Relaxed structures from a DFT study of the fcc Au(111) / bcc W(110) junction

They can include metastable forms and reference structures, such as a clean host or a free molecule. Learned potentials proposed many of the starting structures, and made any amorphous part.

The stack (Au70W75), relaxed in r2SCAN under constraints:
145
Lattice="7.7394 0 0 0 13.5437 0 0 0 34" pbc="T T F"
Au 6.134 0.29 6.5
Au 1.158 1.257 6.5
Au 3.923 2.225 6.5
Au 6.687 3.192 6.5
Au 1.711 4.159 6.5
Au 4.475 5.127 6.5
Au 7.239 6.094 6.5
Au 2.264 7.062 6.5
Au 5.028 8.029 6.5
Au 0.053 8.996 6.5
Au 2.817 9.964 6.5
Au 5.581 10.931 6.5
Au 0.606 11.899 6.5
Au 3.37 12.866 6.5
Au 4.465 0.619 8.852
Au 7.229 1.586 8.852
Au 2.254 2.554 8.852
Au 5.018 3.521 8.852
Au 0.042 4.488 8.852
Au 2.806 5.456 8.852
Au 5.57 6.423 8.852
Au 0.595 7.391 8.852
Au 3.359 8.358 8.852
Au 6.123 9.325 8.852
Au 1.148 10.293 8.852
Au 3.912 11.26 8.852
Au 6.676 12.228 8.852
Au 1.701 13.195 8.852
Au 2.84 0.97 11.165
Au 5.609 1.952 11.169
Au 0.631 2.929 11.179
Au 3.388 3.896 11.194
Au 6.143 4.856 11.211
Au 1.157 5.811 11.223
Au 3.911 6.764 11.228
Au 6.666 7.717 11.227
Au 1.683 8.672 11.219
Au 4.443 9.631 11.208
Au 7.209 10.596 11.195
Au 2.243 11.568 11.183
Au 5.023 12.547 11.173
Au 0.064 13.529 11.167
Au 6.135 0.336 13.474
Au 1.195 1.32 13.478
Au 3.981 2.294 13.501
Au 6.756 3.256 13.54
Au 5.48 10.954 13.547
Au 0.523 11.92 13.513
Au 3.326 12.895 13.485
Au 1.781 4.214 13.583
Au 4.532 5.173 13.62
Au 7.271 6.132 13.641
Au 2.261 7.093 13.642
Au 4.986 8.057 13.631
Au 7.715 9.022 13.609
Au 2.718 9.988 13.58
Au 4.467 0.652 15.824
Au 1.601 13.259 15.834
Au 7.335 1.591 15.865
Au 2.437 2.538 15.921
Au 3.667 11.377 15.927
Au 6.482 12.32 15.883
Au 5.226 3.488 15.962
Au 0.228 4.458 15.991
Au 2.94 5.457 16.009
Au 5.639 6.469 16.014
Au 0.588 7.481 16.005
Au 3.266 8.478 15.991
Au 5.945 9.463 15.975
Au 0.911 10.43 15.955
W 6.953 0.163 18.288
W 1.779 1.077 18.284
W 4.354 1.987 18.277
W 6.94 2.894 18.285
W 1.79 3.797 18.299
W 4.373 4.693 18.31
W 6.946 5.585 18.318
W 1.772 6.476 18.319
W 4.338 7.368 18.311
W 6.912 8.261 18.298
W 1.757 9.157 18.287
W 4.349 10.058 18.281
W 6.946 10.964 18.273
W 1.8 11.877 18.266
W 4.383 12.792 18.273
W 3.074 0.157 20.492
W 5.657 1.062 20.497
W 0.5 1.965 20.505
W 3.079 2.866 20.512
W 5.656 3.768 20.52
W 0.493 4.671 20.529
W 3.07 5.574 20.534
W 5.647 6.478 20.534
W 0.485 7.382 20.53
W 3.064 8.284 20.525
W 5.643 9.186 20.516
W 0.484 10.088 20.507
W 3.064 10.991 20.5
W 5.645 11.893 20.498
W 0.489 12.796 20.494
W 6.941 0.156 22.756
W 1.78 1.057 22.758
W 4.359 1.959 22.761
W 6.938 2.862 22.765
W 1.778 3.765 22.769
W 4.358 4.669 22.77
W 6.938 5.573 22.771
W 1.779 6.478 22.772
W 4.36 7.383 22.77
W 6.94 8.287 22.768
W 1.781 9.191 22.766
W 4.362 10.093 22.764
W 6.942 10.995 22.761
W 1.783 11.897 22.757
W 4.362 12.799 22.756
W 3.07 0.158 25.022
W 5.65 1.06 25.022
W 0.49 1.963 25.022
W 3.07 2.866 25.022
W 5.65 3.769 25.022
W 0.49 4.672 25.022
W 3.07 5.575 25.022
W 5.65 6.478 25.022
W 0.49 7.381 25.022
W 3.07 8.284 25.022
W 5.65 9.187 25.022
W 0.49 10.09 25.022
W 3.07 10.993 25.022
W 5.65 11.895 25.022
W 0.49 12.798 25.022
W 6.94 0.158 27.277
W 1.78 1.06 27.277
W 4.36 1.963 27.277
W 6.94 2.866 27.277
W 1.78 3.769 27.277
W 4.36 4.672 27.277
W 6.94 5.575 27.277
W 1.78 6.478 27.277
W 4.36 7.381 27.277
W 6.94 8.284 27.277
W 1.78 9.187 27.277
W 4.36 10.09 27.277
W 6.94 10.993 27.277
W 1.78 11.895 27.277
W 4.36 12.798 27.277

The stack (Au70W75), relaxed in r2SCAN under constraints:
145
Lattice="7.7394 0 0 0 13.5437 0 0 0 34" pbc="T T F"
Au 6.134 0.29 6.5
Au 1.158 1.257 6.5
Au 3.923 2.225 6.5
Au 6.687 3.192 6.5
Au 1.711 4.159 6.5
Au 4.475 5.127 6.5
Au 7.239 6.094 6.5
Au 2.264 7.062 6.5
Au 5.028 8.029 6.5
Au 0.053 8.996 6.5
Au 2.817 9.964 6.5
Au 5.581 10.931 6.5
Au 0.606 11.899 6.5
Au 3.37 12.866 6.5
Au 4.465 0.619 8.852
Au 7.229 1.586 8.852
Au 2.254 2.554 8.852
Au 5.018 3.521 8.852
Au 0.042 4.488 8.852
Au 2.806 5.456 8.852
Au 5.57 6.423 8.852
Au 0.595 7.391 8.852
Au 3.359 8.358 8.852
Au 6.123 9.325 8.852
Au 1.148 10.293 8.852
Au 3.912 11.26 8.852
Au 6.676 12.228 8.852
Au 1.701 13.195 8.852
Au 0.057 0 11.225
Au 2.809 0.953 11.228
Au 5.563 1.906 11.223
Au 0.581 2.862 11.212
Au 3.344 3.822 11.196
Au 6.113 4.79 11.18
Au 1.148 5.767 11.169
Au 3.925 6.75 11.165
Au 6.702 7.736 11.165
Au 1.736 8.719 11.167
Au 4.505 9.697 11.174
Au 7.268 10.667 11.185
Au 2.288 11.63 11.201
Au 5.043 12.588 11.215
Au 4.41 5.145 13.524
Au 7.185 6.111 13.493
Au 2.231 7.088 13.482
Au 5.028 8.072 13.486
Au 0.091 9.052 13.506
Au 2.882 10.023 13.537
Au 6.149 0.345 13.648
Au 3.879 2.268 13.639
Au 6.626 3.227 13.607
Au 1.644 4.186 13.566
Au 5.656 10.99 13.571
Au 0.673 11.958 13.604
Au 3.416 12.924 13.631
Au 1.142 1.308 13.652
Au 6.736 7.722 15.842
Au 1.009 5.844 15.91
Au 3.868 6.786 15.859
Au 1.861 8.659 15.875
Au 4.7 9.601 15.924
Au 2.787 0.935 16.027
Au 5.484 1.951 16.028
Au 0.449 2.957 16.015
Au 3.171 3.941 15.992
Au 5.934 4.897 15.958
Au 7.484 10.544 15.958
Au 2.473 11.5 15.981
Au 5.162 12.479 15.999
Au 0.102 13.471 16.015
W 4.141 0.088 18.318
W 6.71 0.979 18.329
W 1.535 1.871 18.332
W 4.104 2.762 18.326
W 6.683 3.656 18.316
W 1.532 4.555 18.303
W 4.121 5.461 18.291
W 6.702 6.37 18.292
W 1.531 7.283 18.302
W 4.097 8.198 18.295
W 6.673 9.113 18.281
W 1.523 10.026 18.282
W 4.119 10.936 18.29
W 6.714 11.839 18.296
W 1.562 12.737 18.304
W 0.252 0.069 20.54
W 2.83 0.972 20.545
W 5.407 1.876 20.546
W 0.244 2.78 20.544
W 2.821 3.683 20.536
W 5.398 4.585 20.528
W 0.237 5.486 20.521
W 2.818 6.389 20.513
W 5.401 7.293 20.506
W 0.246 8.198 20.505
W 2.83 9.102 20.509
W 5.412 10.004 20.512
W 0.252 10.906 20.516
W 2.832 11.809 20.524
W 5.412 12.711 20.533
W 4.116 0.067 22.78
W 6.697 0.972 22.782
W 1.538 1.877 22.782
W 4.118 2.781 22.782
W 6.698 3.685 22.78
W 1.538 4.589 22.778
W 4.118 5.492 22.774
W 6.697 6.394 22.77
W 1.536 7.295 22.768
W 4.115 8.196 22.767
W 6.694 9.098 22.767
W 1.534 9.999 22.77
W 4.114 10.901 22.773
W 6.695 11.804 22.776
W 1.536 12.707 22.778
W 0.247 0.07 25.031
W 2.826 0.973 25.031
W 5.406 1.875 25.031
W 0.247 2.778 25.031
W 2.826 3.681 25.031
W 5.406 4.584 25.031
W 0.247 5.487 25.031
W 2.826 6.39 25.031
W 5.406 7.293 25.031
W 0.247 8.196 25.031
W 2.826 9.099 25.031
W 5.406 10.002 25.031
W 0.247 10.905 25.031
W 2.826 11.808 25.031
W 5.406 12.71 25.031
W 4.116 0.07 27.286
W 6.696 0.973 27.286
W 1.537 1.875 27.286
W 4.116 2.778 27.286
W 6.696 3.681 27.286
W 1.537 4.584 27.286
W 4.116 5.487 27.286
W 6.696 6.39 27.286
W 1.537 7.293 27.286
W 4.116 8.196 27.286
W 6.696 9.099 27.286
W 1.537 10.002 27.286
W 4.116 10.905 27.286
W 6.696 11.808 27.286
W 1.537 12.71 27.286

The stack (Au71W75), relaxed in r2SCAN under constraints:
146
Lattice="7.7394 0 0 0 13.5437 0 0 0 34" pbc="T T F"
Au 6.134 0.29 6.5
Au 1.158 1.257 6.5
Au 3.923 2.225 6.5
Au 6.687 3.192 6.5
Au 1.711 4.159 6.5
Au 4.475 5.127 6.5
Au 7.239 6.094 6.5
Au 2.264 7.062 6.5
Au 5.028 8.029 6.5
Au 0.053 8.996 6.5
Au 2.817 9.964 6.5
Au 5.581 10.931 6.5
Au 0.606 11.899 6.5
Au 3.37 12.866 6.5
Au 4.465 0.619 8.852
Au 7.229 1.586 8.852
Au 2.254 2.554 8.852
Au 5.018 3.521 8.852
Au 0.042 4.488 8.852
Au 2.806 5.456 8.852
Au 5.57 6.423 8.852
Au 0.595 7.391 8.852
Au 3.359 8.358 8.852
Au 6.123 9.325 8.852
Au 1.148 10.293 8.852
Au 3.912 11.26 8.852
Au 6.676 12.228 8.852
Au 1.701 13.195 8.852
Au 2.803 0.96 11.164
Au 5.58 1.94 11.165
Au 0.616 2.918 11.173
Au 3.387 3.89 11.185
Au 6.154 4.856 11.199
Au 1.176 5.816 11.211
Au 3.934 6.775 11.22
Au 6.687 7.733 11.224
Au 1.698 8.693 11.223
Au 4.449 9.654 11.218
Au 7.204 10.617 11.208
Au 2.226 11.583 11.195
Au 4.994 12.552 11.181
Au 0.027 13.526 11.17
Au 6.023 0.369 13.512
Au 1.08 1.32 13.502
Au 3.886 2.273 13.508
Au 6.696 3.23 13.529
Au 3.239 12.958 13.532
Au 1.761 4.192 13.559
Au 4.551 5.162 13.587
Au 7.32 6.139 13.602
Au 2.325 7.121 13.606
Au 5.05 8.105 13.604
Au 0.026 9.088 13.599
Au 2.742 10.065 13.591
Au 5.468 11.036 13.576
Au 0.474 12 13.555
Au 3.685 0.81 16.008
Au 6.251 1.716 16.013
Au 1.075 2.62 16.017
Au 3.64 3.524 16.022
Au 6.21 4.426 16.029
Au 1.048 5.326 16.038
Au 3.631 6.225 16.041
Au 6.219 7.123 16.037
Au 1.071 8.022 16.03
Au 3.664 8.922 16.022
Au 6.256 9.824 16.015
Au 1.108 10.727 16.008
Au 3.695 11.633 16.002
Au 6.278 12.539 16
Au 1.115 13.447 16.002
W 7.232 0.376 18.349
W 2.074 12.114 18.349
W 4.654 13.016 18.348
W 2.07 1.28 18.353
W 4.646 2.184 18.357
W 7.223 3.087 18.361
W 2.06 3.989 18.365
W 4.638 4.891 18.369
W 7.216 5.794 18.372
W 2.057 6.698 18.373
W 4.64 7.601 18.371
W 7.223 8.503 18.366
W 2.066 9.406 18.361
W 4.649 10.309 18.356
W 7.232 11.211 18.352
W 3.372 0.396 20.575
W 5.952 1.299 20.576
W 0.791 2.202 20.579
W 3.371 3.104 20.582
W 5.95 4.008 20.585
W 0.789 4.911 20.587
W 3.368 5.814 20.589
W 5.948 6.718 20.589
W 0.788 7.621 20.588
W 3.368 8.524 20.586
W 5.948 9.428 20.583
W 0.79 10.33 20.58
W 3.37 11.233 20.577
W 5.951 12.135 20.575
W 0.792 13.038 20.575
W 7.243 0.403 22.83
W 2.083 1.305 22.831
W 4.663 2.208 22.832
W 7.242 3.11 22.833
W 2.083 4.014 22.834
W 4.662 4.917 22.835
W 7.242 5.82 22.836
W 2.083 6.724 22.836
W 4.663 7.628 22.835
W 7.243 8.531 22.834
W 2.083 9.435 22.833
W 4.663 10.338 22.832
W 7.243 11.24 22.831
W 2.083 12.143 22.831
W 4.663 13.045 22.83
W 3.374 0.403 25.09
W 5.953 1.306 25.09
W 0.794 2.209 25.09
W 3.374 3.112 25.09
W 5.953 4.015 25.09
W 0.794 4.918 25.09
W 3.374 5.821 25.09
W 5.953 6.724 25.09
W 0.794 7.627 25.09
W 3.374 8.53 25.09
W 5.953 9.432 25.09
W 0.794 10.335 25.09
W 3.374 11.238 25.09
W 5.953 12.141 25.09
W 0.794 13.044 25.09
W 7.243 0.403 27.345
W 2.084 1.306 27.345
W 4.663 2.209 27.345
W 7.243 3.112 27.345
W 2.084 4.015 27.345
W 4.663 4.918 27.345
W 7.243 5.821 27.345
W 2.084 6.724 27.345
W 4.663 7.627 27.345
W 7.243 8.53 27.345
W 2.084 9.432 27.345
W 4.663 10.335 27.345
W 7.243 11.238 27.345
W 2.084 12.141 27.345
W 4.663 13.044 27.345

The stack (Au69W75), relaxed in r2SCAN under constraints:
144
Lattice="7.7394 0 0 0 13.5437 0 0 0 34" pbc="T T F"
Au 6.134 0.29 6.5
Au 1.158 1.257 6.5
Au 3.923 2.225 6.5
Au 6.687 3.192 6.5
Au 1.711 4.159 6.5
Au 4.475 5.127 6.5
Au 7.239 6.094 6.5
Au 2.264 7.062 6.5
Au 5.028 8.029 6.5
Au 0.053 8.996 6.5
Au 2.817 9.964 6.5
Au 5.581 10.931 6.5
Au 0.606 11.899 6.5
Au 3.37 12.866 6.5
Au 4.465 0.619 8.852
Au 7.229 1.586 8.852
Au 2.254 2.554 8.852
Au 5.018 3.521 8.852
Au 0.042 4.488 8.852
Au 2.806 5.456 8.852
Au 5.57 6.423 8.852
Au 0.595 7.391 8.852
Au 3.359 8.358 8.852
Au 6.123 9.325 8.852
Au 1.148 10.293 8.852
Au 3.912 11.26 8.852
Au 6.676 12.228 8.852
Au 1.701 13.195 8.852
Au 0.077 0.001 11.164
Au 2.854 0.98 11.17
Au 5.611 1.955 11.182
Au 0.627 2.92 11.196
Au 3.382 3.873 11.216
Au 6.132 4.831 11.22
Au 1.148 5.788 11.221
Au 3.9 6.747 11.216
Au 6.655 7.708 11.21
Au 1.675 8.675 11.198
Au 4.449 9.646 11.195
Au 7.213 10.616 11.185
Au 2.27 11.596 11.169
Au 5.047 12.565 11.178
Au 6.21 0.315 13.511
Au 1.23 1.3 13.5
Au 2.698 10.01 13.524
Au 0.548 11.935 13.499
Au 3.4 12.931 13.501
Au 4.02 2.231 13.568
Au 6.763 3.222 13.587
Au 1.771 4.176 13.62
Au 4.492 5.143 13.618
Au 7.213 6.127 13.608
Au 2.192 7.095 13.594
Au 4.919 8.074 13.577
Au 7.663 9.053 13.563
Au 5.53 11.016 13.571
Au 3.721 11.325 15.841
Au 1.697 13.158 15.812
Au 4.881 0.364 15.941
Au 7.447 1.511 15.913
Au 2.471 2.422 15.939
Au 5.519 6.505 15.948
Au 0.437 7.559 15.932
Au 3.099 8.51 15.921
Au 5.798 9.478 15.929
Au 0.637 10.537 15.932
Au 5.163 3.418 15.954
Au 0.127 4.519 15.968
Au 2.836 5.505 15.962
W 6.637 0.015 18.222
W 1.468 0.947 18.23
W 4.066 1.833 18.208
W 1.492 3.643 18.245
W 1.443 6.327 18.232
W 4.025 7.216 18.224
W 6.614 8.111 18.227
W 1.472 9.038 18.199
W 4.073 9.932 18.223
W 6.655 10.87 18.233
W 1.49 11.771 18.243
W 6.655 2.759 18.251
W 4.058 4.529 18.256
W 6.615 5.429 18.262
W 4.067 12.659 18.265
W 5.363 0.918 20.447
W 2.757 8.145 20.448
W 5.339 9.047 20.45
W 0.18 9.956 20.438
W 2.778 0.024 20.457
W 0.198 1.824 20.46
W 2.777 2.726 20.462
W 5.348 3.625 20.469
W 0.189 4.534 20.472
W 2.763 5.438 20.467
W 5.338 6.341 20.467
W 0.181 7.247 20.456
W 2.763 10.849 20.454
W 5.349 11.756 20.456
W 0.196 12.663 20.455
W 6.639 0.019 22.707
W 1.479 0.921 22.709
W 4.058 1.824 22.71
W 6.638 2.727 22.711
W 1.478 3.63 22.712
W 4.058 4.534 22.712
W 6.638 5.438 22.711
W 1.479 6.343 22.709
W 4.059 7.246 22.709
W 6.64 8.149 22.706
W 1.48 9.049 22.706
W 4.06 9.953 22.705
W 6.641 10.854 22.705
W 1.48 11.756 22.703
W 4.06 12.66 22.705
W 2.771 0.02 24.964
W 5.351 0.923 24.964
W 0.191 1.826 24.964
W 2.771 2.729 24.964
W 5.351 3.632 24.964
W 0.191 4.535 24.964
W 2.771 5.438 24.964
W 5.351 6.341 24.964
W 0.191 7.244 24.964
W 2.771 8.146 24.964
W 5.351 9.049 24.964
W 0.191 9.952 24.964
W 2.771 10.855 24.964
W 5.351 11.758 24.964
W 0.191 12.661 24.964
W 6.641 0.02 27.22
W 1.481 0.923 27.22
W 4.061 1.826 27.22
W 6.641 2.729 27.22
W 1.481 3.632 27.22
W 4.061 4.535 27.22
W 6.641 5.438 27.22
W 1.481 6.341 27.22
W 4.061 7.244 27.22
W 6.641 8.146 27.22
W 1.481 9.049 27.22
W 4.061 9.952 27.22
W 6.641 10.855 27.22
W 1.481 11.758 27.22
W 4.061 12.661 27.22

The stack (Au68W75), relaxed in r2SCAN under constraints:
143
Lattice="7.7394 0 0 0 13.5437 0 0 0 34" pbc="T T F"
Au 6.134 0.29 6.5
Au 1.158 1.257 6.5
Au 3.923 2.225 6.5
Au 6.687 3.192 6.5
Au 1.711 4.159 6.5
Au 4.475 5.127 6.5
Au 7.239 6.094 6.5
Au 2.264 7.062 6.5
Au 5.028 8.029 6.5
Au 0.053 8.996 6.5
Au 2.817 9.964 6.5
Au 5.581 10.931 6.5
Au 0.606 11.899 6.5
Au 3.37 12.866 6.5
Au 4.465 0.619 8.852
Au 7.229 1.586 8.852
Au 2.254 2.554 8.852
Au 5.018 3.521 8.852
Au 0.042 4.488 8.852
Au 2.806 5.456 8.852
Au 5.57 6.423 8.852
Au 0.595 7.391 8.852
Au 3.359 8.358 8.852
Au 6.123 9.325 8.852
Au 1.148 10.293 8.852
Au 3.912 11.26 8.852
Au 6.676 12.228 8.852
Au 1.701 13.195 8.852
Au 2.82 0.962 11.181
Au 5.606 1.941 11.167
Au 0.63 2.909 11.19
Au 3.396 3.874 11.18
Au 6.164 4.835 11.194
Au 1.178 5.806 11.205
Au 3.925 6.773 11.204
Au 6.678 7.723 11.218
Au 1.691 8.693 11.222
Au 4.448 9.643 11.216
Au 7.206 10.62 11.209
Au 2.24 11.588 11.204
Au 4.996 12.556 11.187
Au 0.061 13.54 11.176
Au 6.091 0.339 13.494
Au 4.027 2.257 13.529
Au 4.539 5.123 13.548
Au 0.49 11.983 13.539
Au 1.149 1.376 13.577
Au 6.713 3.221 13.595
Au 1.803 4.147 13.566
Au 7.298 6.066 13.586
Au 2.284 7.062 13.602
Au 5.017 8.03 13.614
Au 7.729 9.023 13.588
Au 2.716 10.023 13.587
Au 5.428 10.991 13.561
Au 3.262 13.007 13.591
Au 6.027 1.791 15.927
Au 2.804 2.356 15.943
Au 0.222 4.202 15.914
Au 2.988 5.284 15.912
Au 5.658 6.25 15.915
Au 0.598 7.362 15.921
Au 3.304 8.412 15.921
Au 6.001 9.431 15.91
Au 0.929 10.461 15.887
Au 3.563 11.514 15.902
Au 6.207 12.429 15.884
Au 1.195 13.456 15.904
W 7.115 0.238 18.141
W 1.959 1.12 18.242
W 4.517 2.031 18.203
W 7.099 2.936 18.217
W 1.952 3.831 18.154
W 4.561 4.729 18.169
W 7.137 5.635 18.175
W 1.97 6.544 18.19
W 4.545 7.434 18.187
W 7.101 8.33 18.208
W 1.917 9.23 18.185
W 4.495 10.123 18.162
W 7.091 11.029 18.156
W 1.941 11.947 18.163
W 4.527 12.868 18.17
W 3.236 0.217 20.41
W 5.821 1.119 20.411
W 0.662 2.025 20.409
W 3.246 2.929 20.419
W 5.831 3.826 20.408
W 0.674 4.735 20.414
W 3.257 5.623 20.391
W 5.828 6.533 20.411
W 0.666 7.437 20.414
W 3.239 8.342 20.406
W 5.813 9.249 20.403
W 0.65 10.153 20.402
W 3.231 11.052 20.394
W 5.808 11.964 20.374
W 0.649 12.853 20.401
W 7.111 0.215 22.651
W 1.953 1.119 22.659
W 4.533 2.023 22.659
W 7.111 2.926 22.661
W 1.953 3.83 22.656
W 4.532 4.734 22.661
W 7.112 5.634 22.658
W 1.954 6.54 22.659
W 4.531 7.44 22.654
W 7.111 8.346 22.656
W 1.953 9.248 22.654
W 4.533 10.153 22.65
W 7.111 11.052 22.654
W 1.952 11.956 22.653
W 4.533 12.856 22.655
W 3.244 0.218 24.913
W 5.823 1.121 24.913
W 0.664 2.024 24.913
W 3.244 2.927 24.913
W 5.823 3.83 24.913
W 0.664 4.733 24.913
W 3.244 5.635 24.913
W 5.823 6.538 24.913
W 0.664 7.441 24.913
W 3.244 8.344 24.913
W 5.823 9.247 24.913
W 0.664 10.15 24.913
W 3.244 11.053 24.913
W 5.823 11.956 24.913
W 0.664 12.859 24.913
W 7.113 0.218 27.168
W 1.954 1.121 27.168
W 4.533 2.024 27.168
W 7.113 2.927 27.168
W 1.954 3.83 27.168
W 4.533 4.733 27.168
W 7.113 5.635 27.168
W 1.954 6.538 27.168
W 4.533 7.441 27.168
W 7.113 8.344 27.168
W 1.954 9.247 27.168
W 4.533 10.15 27.168
W 7.113 11.053 27.168
W 1.954 11.956 27.168
W 4.533 12.859 27.168

The stack (Au68W75), relaxed in r2SCAN under constraints:
143
Lattice="7.7394 0 0 0 13.5437 0 0 0 34" pbc="T T F"
Au 6.134 0.29 6.5
Au 1.158 1.257 6.5
Au 3.923 2.225 6.5
Au 6.687 3.192 6.5
Au 1.711 4.159 6.5
Au 4.475 5.127 6.5
Au 7.239 6.094 6.5
Au 2.264 7.062 6.5
Au 5.028 8.029 6.5
Au 0.053 8.996 6.5
Au 2.817 9.964 6.5
Au 5.581 10.931 6.5
Au 0.606 11.899 6.5
Au 3.37 12.866 6.5
Au 4.465 0.619 8.852
Au 7.229 1.586 8.852
Au 2.254 2.554 8.852
Au 5.018 3.521 8.852
Au 0.042 4.488 8.852
Au 2.806 5.456 8.852
Au 5.57 6.423 8.852
Au 0.595 7.391 8.852
Au 3.359 8.358 8.852
Au 6.123 9.325 8.852
Au 1.148 10.293 8.852
Au 3.912 11.26 8.852
Au 6.676 12.228 8.852
Au 1.701 13.195 8.852
Au 0.073 0.008 11.157
Au 2.852 0.987 11.161
Au 5.62 1.992 11.179
Au 0.626 2.944 11.189
Au 3.402 3.885 11.201
Au 6.176 4.862 11.221
Au 1.183 5.822 11.228
Au 3.928 6.777 11.215
Au 6.681 7.744 11.224
Au 1.695 8.695 11.222
Au 4.453 9.656 11.222
Au 7.212 10.631 11.2
Au 2.242 11.575 11.193
Au 5.031 12.569 11.167
Au 6.136 0.421 13.467
Au 1.224 1.306 13.485
Au 3.306 12.932 13.481
Au 4.023 2.281 13.577
Au 1.832 4.191 13.592
Au 4.527 5.168 13.576
Au 7.27 6.185 13.622
Au 2.27 7.083 13.636
Au 5.001 8.072 13.617
Au 7.72 9.139 13.583
Au 2.717 10.02 13.607
Au 5.469 11.044 13.572
Au 0.516 12.064 13.559
Au 6.82 3.317 13.681
Au 3.291 0.751 15.932
Au 5.92 1.863 15.904
Au 3.613 3.833 15.918
Au 5.532 6.308 15.935
Au 0.586 7.729 15.94
Au 3.324 8.408 15.93
Au 5.98 9.54 15.929
Au 0.928 10.71 15.917
Au 3.641 11.484 15.894
Au 6.396 12.564 15.868
Au 0.901 2.209 16.002
Au 0.608 4.955 15.958
W 7.191 0.458 18.142
W 1.999 12.198 18.138
W 4.598 13.083 18.129
W 4.536 2.284 18.193
W 7.139 3.194 18.178
W 2.01 4.047 18.191
W 4.581 4.979 18.225
W 7.141 5.903 18.209
W 2.023 6.749 18.162
W 4.606 7.66 18.217
W 1.995 9.461 18.168
W 4.582 10.349 18.217
W 7.155 11.284 18.186
W 2.002 1.317 18.295
W 7.153 8.597 18.261
W 3.303 0.448 20.427
W 5.878 1.355 20.385
W 0.697 2.275 20.419
W 3.295 3.163 20.443
W 5.871 4.072 20.421
W 0.718 4.972 20.418
W 3.297 5.869 20.419
W 0.735 7.67 20.412
W 3.294 8.581 20.419
W 5.873 9.49 20.443
W 0.72 10.393 20.413
W 3.286 11.298 20.389
W 5.874 12.201 20.401
W 0.708 13.093 20.412
W 5.88 6.779 20.453
W 7.167 0.46 22.663
W 2.007 1.359 22.674
W 4.588 2.264 22.671
W 7.166 3.164 22.669
W 2.005 4.07 22.672
W 4.587 4.972 22.678
W 7.169 5.877 22.674
W 2.007 6.781 22.673
W 4.585 7.683 22.675
W 7.17 8.59 22.677
W 2.008 9.491 22.665
W 4.587 10.394 22.67
W 7.168 11.297 22.668
W 2.008 12.197 22.666
W 4.59 13.099 22.662
W 3.299 0.461 24.927
W 5.878 1.364 24.927
W 0.719 2.266 24.927
W 3.299 3.169 24.927
W 5.878 4.072 24.927
W 0.719 4.975 24.927
W 3.299 5.878 24.927
W 5.878 6.781 24.927
W 0.719 7.684 24.927
W 3.299 8.587 24.927
W 5.878 9.49 24.927
W 0.719 10.393 24.927
W 3.299 11.296 24.927
W 5.878 12.198 24.927
W 0.719 13.101 24.927
W 7.168 0.461 27.183
W 2.009 1.364 27.183
W 4.589 2.266 27.183
W 7.168 3.169 27.183
W 2.009 4.072 27.183
W 4.589 4.975 27.183
W 7.168 5.878 27.183
W 2.009 6.781 27.183
W 4.589 7.684 27.183
W 7.168 8.587 27.183
W 2.009 9.49 27.183
W 4.589 10.393 27.183
W 7.168 11.296 27.183
W 2.009 12.198 27.183
W 4.589 13.101 27.183

One of the parted halves (Au70), relaxed in r2SCAN with the first 28 atoms held:
70
Lattice="7.7394 0 0 0 13.5437 0 0 0 34" pbc="T T F"
Au 6.134 0.29 6.5
Au 1.158 1.257 6.5
Au 3.923 2.225 6.5
Au 6.687 3.192 6.5
Au 1.711 4.159 6.5
Au 4.475 5.127 6.5
Au 7.239 6.094 6.5
Au 2.264 7.062 6.5
Au 5.028 8.029 6.5
Au 0.053 8.996 6.5
Au 2.817 9.964 6.5
Au 5.581 10.931 6.5
Au 0.606 11.899 6.5
Au 3.37 12.866 6.5
Au 4.465 0.619 8.852
Au 7.229 1.586 8.852
Au 2.254 2.554 8.852
Au 5.018 3.521 8.852
Au 0.042 4.488 8.852
Au 2.806 5.456 8.852
Au 5.57 6.423 8.852
Au 0.595 7.391 8.852
Au 3.359 8.358 8.852
Au 6.123 9.325 8.852
Au 1.148 10.293 8.852
Au 3.912 11.26 8.852
Au 6.676 12.228 8.852
Au 1.701 13.195 8.852
Au 2.834 0.949 11.193
Au 5.599 1.916 11.194
Au 0.623 2.883 11.193
Au 3.387 3.851 11.193
Au 6.151 4.819 11.193
Au 1.176 5.786 11.193
Au 3.94 6.753 11.193
Au 6.704 7.721 11.193
Au 1.728 8.688 11.193
Au 4.493 9.655 11.194
Au 7.257 10.623 11.193
Au 2.282 11.591 11.193
Au 5.046 12.558 11.193
Au 0.07 13.525 11.193
Au 6.181 0.311 13.535
Au 1.206 1.279 13.534
Au 3.97 2.246 13.535
Au 6.734 3.214 13.535
Au 1.758 4.181 13.535
Au 4.522 5.148 13.535
Au 7.287 6.115 13.535
Au 2.312 7.083 13.535
Au 5.077 8.05 13.536
Au 0.1 9.017 13.535
Au 2.864 9.984 13.535
Au 5.629 10.952 13.535
Au 0.653 11.92 13.535
Au 3.417 12.887 13.534
Au 4.537 0.637 15.911
Au 7.301 1.604 15.911
Au 2.326 2.572 15.911
Au 5.091 3.54 15.912
Au 0.117 4.507 15.912
Au 2.88 5.473 15.912
Au 5.644 6.44 15.913
Au 0.668 7.408 15.911
Au 3.433 8.375 15.912
Au 6.198 9.344 15.911
Au 1.222 10.311 15.911
Au 3.984 11.278 15.911
Au 6.748 12.246 15.912
Au 1.774 13.213 15.91
